Relaxed structures: Aea2 Si2CN4(100) on F-43m CdS(110)

3 cells of Si2CN4(100) on 4 of CdS(110), with [01-1] along [1-1-2]; the film is strained by −1.0% and −2.9% in the plane and +1.8% along its normal. The learned potential PET-MAD placed the film on the substrate, for up to three pairs of terminations. DFT then relaxed up to 6 Å on each side of the interface, with the rest of the substrate held and the rest of the film rigid, and the same atoms of each slab alone.

The interface (21 C, 44 Cd, 84 N, 44 S and 42 Si atoms), relaxed in r2SCAN+rVV10:
235
Lattice="4.1451 5.862 0 -12.4352 5.862 0 0 0 53.76" pbc="T T F"
S -2.065 1.59 6.769
S -10.355 7.452 6.769
S -6.21 7.452 6.769
S -2.065 7.452 6.769
Cd 0.007 0.443 7.417
Cd -8.283 6.305 7.417
Cd -4.138 6.305 7.417
Cd 0.007 6.305 7.417
Cd -6.213 2.965 8.866
Cd -2.067 2.965 8.866
Cd 2.078 2.965 8.866
Cd -6.213 8.827 8.866
S -8.285 4.418 9.035
S -4.14 4.418 9.035
S 0.005 4.418 9.035
S -8.285 10.28 9.035
S -2.069 1.511 11.006
S -10.359 7.373 11.006
S -6.214 7.373 11.006
S -2.069 7.373 11.006
Cd 0.003 0.048 11.1
Cd -8.287 5.91 11.1
Cd -4.142 5.91 11.1
Cd 0.003 5.91 11.1
Cd -6.218 2.931 13.11
Cd -2.073 2.931 13.11
Cd 2.072 2.931 13.11
S -8.29 4.396 13.11
S -4.145 4.396 13.11
S 0 4.396 13.11
Cd -6.218 8.793 13.11
S -8.29 10.258 13.11
Cd 0 0 15.183
S -2.072 1.466 15.183
Cd -8.29 5.862 15.183
Cd -4.145 5.862 15.183
Cd 0 5.862 15.183
S -10.363 7.327 15.183
S -6.218 7.327 15.183
S -2.073 7.327 15.183
Cd -6.218 2.931 17.256
Cd -2.073 2.931 17.256
Cd 2.072 2.931 17.256
S -8.29 4.396 17.256
S -4.145 4.396 17.256
S 0 4.396 17.256
Cd -6.218 8.793 17.256
S -8.29 10.258 17.256
Cd 0 0 19.328
S -2.072 1.466 19.328
Cd -8.29 5.862 19.328
Cd -4.145 5.862 19.328
Cd 0 5.862 19.328
S -10.363 7.327 19.328
S -6.218 7.327 19.328
S -2.073 7.327 19.328
Cd -6.218 2.931 21.401
Cd -2.073 2.931 21.401
Cd 2.072 2.931 21.401
S -8.29 4.396 21.401
S -4.145 4.396 21.401
S 0 4.396 21.401
Cd -6.218 8.793 21.401
S -8.29 10.258 21.401
Cd -8.402 5.946 23.398
Cd -4.155 5.97 23.383
S -6.289 7.314 23.432
S -1.984 7.272 23.422
S -2.026 1.455 23.462
Cd 0.097 5.787 23.528
S -10.466 7.384 23.538
Cd -8.3 11.63 23.539
Cd -6.177 3.177 25.198
S -8.437 4.221 25.221
S -4.049 4.467 25.42
Cd -1.994 2.97 25.489
Cd -6.331 8.607 25.643
Cd 2.019 2.889 25.705
S 0.043 4.497 25.718
S -8.354 10.203 25.679
Cd -4.106 6.085 27.326
Cd -7.982 5.331 27.409
S -10.224 6.734 27.435
Cd -0.297 0.26 27.481
S -2.244 7.79 27.462
Cd -0.084 6.302 27.622
S -6.298 7.111 27.594
S -2.171 1.807 27.672
N -8.091 4.046 29.176
N -0.853 5.398 29.441
Si -2.717 8.783 29.365
N -3.534 5.15 29.455
Si -10.131 7.406 29.491
N 0.818 2.463 29.577
C -4.457 4.379 29.663
N -8.806 8.42 29.678
N -5.363 3.615 29.777
C -7.657 8.8 29.814
N -6.541 9.21 29.922
Si 0.011 4.056 29.995
N 3.321 6.131 30.139
Si -2.228 5.895 30.346
Si -5.167 10.161 30.306
C 2.329 5.471 30.451
N -10.028 5.928 30.534
N -2.895 7.535 30.536
N 1.402 4.782 30.733
Si -0.215 1.734 30.752
N -1.123 3.143 30.966
Si -3.877 7.95 31.944
N -4.535 9.566 31.858
N -2.083 5.425 32.025
N -5.141 6.82 31.99
Si -10.827 5.897 32.115
N 0.679 1.462 32.182
Si -1.515 3.86 32.445
N -7.715 10.42 32.35
C -6.006 6.153 32.501
C -8.723 9.811 32.611
N -0.158 7.213 32.679
N -9.697 9.142 32.851
C -3.507 2.193 33.009
N -6.844 5.439 32.992
Si 1.183 2.727 33.244
Si -8.373 4.74 33.226
Si -1.655 6.604 33.203
N -2.665 2.996 33.338
N -0.066 3.895 33.39
N -9.663 5.864 33.368
N -2.868 7.804 33.357
N 1.376 1.972 34.762
N -8.296 3.926 34.762
N -1.387 5.88 34.762
Si -0.137 4.724 34.889
Si -9.809 6.678 34.889
Si -2.901 8.632 34.889
N -5.471 3.263 35.224
N 1.437 5.217 35.224
N -8.235 7.171 35.224
C -4.683 4.15 35.426
C 2.226 6.104 35.426
C -7.446 8.058 35.426
N -1.081 1.068 35.617
N -3.845 4.976 35.617
N -6.608 8.884 35.617
Si 0.192 2.078 36.009
Si -2.571 5.986 36.009
Si -5.335 9.894 36.009
N -0.502 3.628 36.15
N -10.174 5.582 36.15
N -3.265 7.536 36.15
N 0.879 1.67 37.519
N -1.884 5.578 37.519
N -4.647 9.486 37.519
Si -1.194 4.025 37.66
Si -10.866 5.979 37.66
Si -3.957 7.933 37.66
N -2.467 3.011 38.049
N -5.23 6.919 38.049
N -7.993 10.827 38.049
C -3.308 2.189 38.244
C -6.071 6.097 38.244
C -8.835 10.005 38.244
N -6.861 5.213 38.446
N 0.047 7.167 38.446
N -9.624 9.12 38.446
Si 1.236 2.769 38.781
Si -8.436 4.723 38.781
Si -1.527 6.677 38.781
N -0.012 3.929 38.908
N -9.684 5.883 38.908
N -2.775 7.837 38.908
N 1.376 1.972 40.306
N -8.296 3.926 40.306
N -1.387 5.88 40.306
Si -0.137 4.724 40.433
Si -9.809 6.678 40.433
Si -2.901 8.632 40.433
N -5.471 3.263 40.768
N 1.437 5.217 40.768
N -8.235 7.171 40.768
C -4.683 4.15 40.969
C 2.226 6.104 40.969
C -7.446 8.058 40.969
N -1.081 1.068 41.16
N -3.845 4.976 41.16
N -6.608 8.884 41.16
Si 0.192 2.078 41.553
Si -2.571 5.986 41.553
Si -5.335 9.894 41.553
N -0.502 3.628 41.694
N -10.174 5.582 41.694
N -3.265 7.536 41.694
N 0.909 1.676 43.053
N -1.855 5.584 43.053
N -4.618 9.492 43.053
Si -1.242 3.991 43.197
Si -10.914 5.945 43.197
Si -4.005 7.899 43.197
N -2.496 2.872 43.485
N -5.26 6.78 43.485
N -8.023 10.688 43.485
C -3.377 2.19 43.932
C -6.141 6.098 43.932
C -8.904 10.006 43.932
Si 1.139 2.728 44.403
Si -8.533 4.682 44.403
N -6.985 5.369 44.397
Si -1.625 6.636 44.403
N -0.076 7.323 44.397
N -9.748 9.277 44.397
N -0.105 3.903 44.483
N -9.777 5.857 44.483
N -2.868 7.811 44.483
N 0.966 1.698 45.798
N -1.797 5.606 45.798
N -4.561 9.514 45.798
Si -0.625 4.38 46.103
Si -10.297 6.334 46.103
Si -3.389 8.288 46.103
Si -0.541 1.738 46.566
Si -3.305 5.646 46.566
Si -6.068 9.554 46.566
N -4.003 4.143 46.678
N 2.906 6.097 46.678
N -6.766 8.051 46.678
C -5.139 3.704 46.763
C 1.77 5.658 46.763
C -7.902 7.612 46.763
N -6.202 3.185 46.867
N 0.707 5.139 46.867
N -8.965 7.093 46.867
N -1.222 3.12 47.003
N -3.985 7.027 47.003
N -6.748 10.935 47.003

The strained slab of Aea2 Si2CN4(100) alone (21 C, 84 N and 42 Si atoms), relaxed in r2SCAN+rVV10:
147
Lattice="4.1451 5.862 0 -12.4352 5.862 0 0 0 30.72" pbc="T T F"
N -7.654 4.385 6.574
N -0.747 6.338 6.574
N -10.417 8.294 6.576
N -0.513 1.303 6.733
N -4.93 3.453 6.716
C -4.122 4.368 6.742
N -3.28 5.211 6.734
N 1.979 5.409 6.724
C 2.788 6.324 6.747
N -7.691 7.362 6.723
C -6.884 8.277 6.746
N -6.041 9.119 6.733
Si -6.558 3.286 6.957
Si 0.351 5.241 6.96
Si -9.32 7.196 6.96
Si 0.647 2.301 7.498
Si -9.025 4.255 7.498
Si -2.118 6.208 7.498
N -0.09 3.835 7.795
N -9.761 5.79 7.795
N -2.853 7.743 7.794
N 0.927 1.659 9.116
N -1.837 5.567 9.116
N -4.599 9.476 9.116
N -2.288 2.779 9.164
Si -1.125 4.011 9.187
Si -10.797 5.965 9.187
N -5.051 6.688 9.165
Si -3.888 7.92 9.187
N -7.814 10.595 9.165
C -3.239 2.193 9.63
C -6.002 6.103 9.63
C -8.765 10.01 9.63
N -6.922 5.464 10.069
N -0.013 7.416 10.068
N -9.685 9.371 10.069
Si 1.247 2.773 10.386
Si -8.425 4.727 10.386
Si -1.517 6.681 10.386
N -0.058 3.88 10.535
N -9.73 5.834 10.535
N -2.821 7.788 10.535
N 1.374 1.968 11.908
N -8.298 3.922 11.908
N -1.39 5.876 11.908
Si -0.14 4.72 12.035
Si -9.811 6.674 12.035
Si -2.903 8.628 12.035
N -5.474 3.259 12.369
N 1.435 5.213 12.369
N -8.237 7.167 12.369
C -4.685 4.146 12.571
C 2.223 6.1 12.571
C -7.449 8.054 12.571
N -1.084 1.063 12.762
N -3.847 4.972 12.762
N -6.611 8.88 12.762
Si 0.19 2.074 13.155
Si -2.573 5.982 13.155
Si -5.337 9.89 13.155
N -0.504 3.624 13.296
N -10.176 5.578 13.296
N -3.267 7.532 13.296
N 0.877 1.665 14.665
N -1.886 5.573 14.665
N -4.65 9.481 14.665
Si -1.196 4.021 14.806
Si -10.868 5.975 14.806
Si -3.96 7.929 14.806
N -2.469 3.007 15.195
N -5.232 6.915 15.195
N -7.996 10.823 15.195
C -3.31 2.185 15.39
C -6.074 6.093 15.39
C -8.837 10.001 15.39
N -6.863 5.208 15.592
N 0.045 7.162 15.592
N -9.627 9.116 15.592
Si 1.234 2.765 15.927
Si -8.438 4.719 15.927
Si -1.529 6.673 15.927
N -0.014 3.925 16.054
N -9.686 5.879 16.054
N -2.777 7.833 16.054
N 1.374 1.968 17.451
N -8.298 3.922 17.451
N -1.39 5.876 17.451
Si -0.14 4.72 17.579
Si -9.811 6.674 17.579
Si -2.903 8.628 17.579
N -5.474 3.259 17.913
N 1.435 5.213 17.913
N -8.237 7.167 17.913
C -4.685 4.146 18.115
C 2.223 6.1 18.115
C -7.449 8.054 18.115
N -1.084 1.063 18.306
N -3.847 4.972 18.306
N -6.611 8.88 18.306
Si 0.19 2.074 18.699
Si -2.573 5.982 18.699
Si -5.337 9.89 18.699
N -0.504 3.624 18.84
N -10.176 5.578 18.84
N -3.267 7.532 18.84
N 0.906 1.672 20.198
N -1.857 5.58 20.198
N -4.62 9.488 20.198
Si -1.244 3.986 20.342
Si -10.916 5.941 20.342
Si -4.008 7.894 20.342
N -2.499 2.868 20.631
N -5.262 6.776 20.631
N -8.025 10.684 20.631
C -3.379 2.186 21.078
C -6.143 6.094 21.078
C -8.906 10.002 21.078
Si 1.136 2.724 21.549
Si -8.536 4.678 21.549
N -6.987 5.365 21.542
Si -1.627 6.632 21.549
N -0.079 7.319 21.542
N -9.75 9.273 21.542
N -0.107 3.899 21.629
N -9.779 5.853 21.629
N -2.87 7.806 21.629
N 0.964 1.694 22.944
N -1.8 5.602 22.944
N -4.563 9.51 22.944
Si -0.628 4.376 23.248
Si -10.299 6.33 23.248
Si -3.391 8.284 23.248
Si -0.544 1.734 23.711
Si -3.307 5.642 23.711
Si -6.071 9.55 23.711
N -4.005 4.139 23.824
N 2.903 6.093 23.824
N -6.769 8.047 23.824
C -5.141 3.7 23.908
C 1.767 5.654 23.908
C -7.904 7.608 23.908
N -6.204 3.181 24.012
N 0.704 5.135 24.012
N -8.967 7.089 24.012
N -1.224 3.115 24.149
N -3.987 7.023 24.149
N -6.751 10.931 24.149
